Relaxed crystal structures

LaTa3O9 (P21/m), relaxed in HSE06:
{"group": "P2_1/m", "cell": {"a": 5.237, "b": 9.201, "c": 8.225, "beta": 103.75}, "sites": [["La", "2e", 0.0898, 0.25, 0.004], ["Ta", "2e", 0.879, 0.25, 0.441], ["Ta", "4f", 0.5079, 0.5683, 0.3022], ["O", "2e", 0.2401, 0.25, 0.531], ["O", "2e", 0.8281, 0.25, 0.2215], ["O", "2e", 0.704, 0.25, 0.7491], ["O", "4f", 0.2691, 0.0532, 0.1809], ["O", "4f", 0.2654, 0.0921, 0.8268], ["O", "4f", 0.2977, 0.5749, 0.5207]]}

ScNb3O9 (P21/m), relaxed in HSE06:
{"group": "P2_1/m", "cell": {"a": 5.112, "b": 9.075, "c": 8.088, "beta": 115.42}, "sites": [["Sc", "2e", 0.2568, 0.25, -0.0021], ["Nb", "2e", 0.8663, 0.25, 0.439], ["Nb", "4f", 0.4387, 0.5657, 0.2842], ["O", "2e", 0.2614, 0.25, 0.5219], ["O", "2e", 0.7019, 0.25, 0.199], ["O", "2e", 0.8071, 0.25, 0.7904], ["O", "4f", 0.2074, 0.0789, 0.1548], ["O", "4f", 0.3444, 0.0986, 0.8347], ["O", "4f", 0.2873, 0.5718, 0.5094]]}

ScV3O9 (P21/m), relaxed in HSE06:
{"group": "P2_1/m", "cell": {"a": 4.88, "b": 8.645, "c": 7.744, "beta": 113.74}, "sites": [["Sc", "2e", 0.2298, 0.25, -0.0134], ["V", "2e", 0.8338, 0.25, 0.4157], ["V", "4f", 0.4387, 0.5625, 0.29], ["O", "2e", 0.1997, 0.25, 0.4986], ["O", "2e", 0.6876, 0.25, 0.1844], ["O", "2e", 0.7825, 0.25, 0.7805], ["O", "4f", 0.1978, 0.0644, 0.1607], ["O", "4f", 0.3501, 0.0934, 0.8253], ["O", "4f", 0.3083, 0.5785, 0.5197]]}

LaNb3O9 (P21/m), relaxed in HSE06:
{"group": "P2_1/m", "cell": {"a": 5.227, "b": 9.238, "c": 8.2, "beta": 104.31}, "sites": [["La", "2e", 0.0879, 0.25, 0.0012], ["Nb", "2e", 0.876, 0.25, 0.4363], ["Nb", "4f", 0.5025, 0.5676, 0.3009], ["O", "2e", 0.2334, 0.25, 0.529], ["O", "2e", 0.8229, 0.25, 0.2165], ["O", "2e", 0.7087, 0.25, 0.7503], ["O", "4f", 0.2595, 0.0498, 0.1787], ["O", "4f", 0.2769, 0.093, 0.8285], ["O", "4f", 0.2997, 0.5762, 0.5232]]}
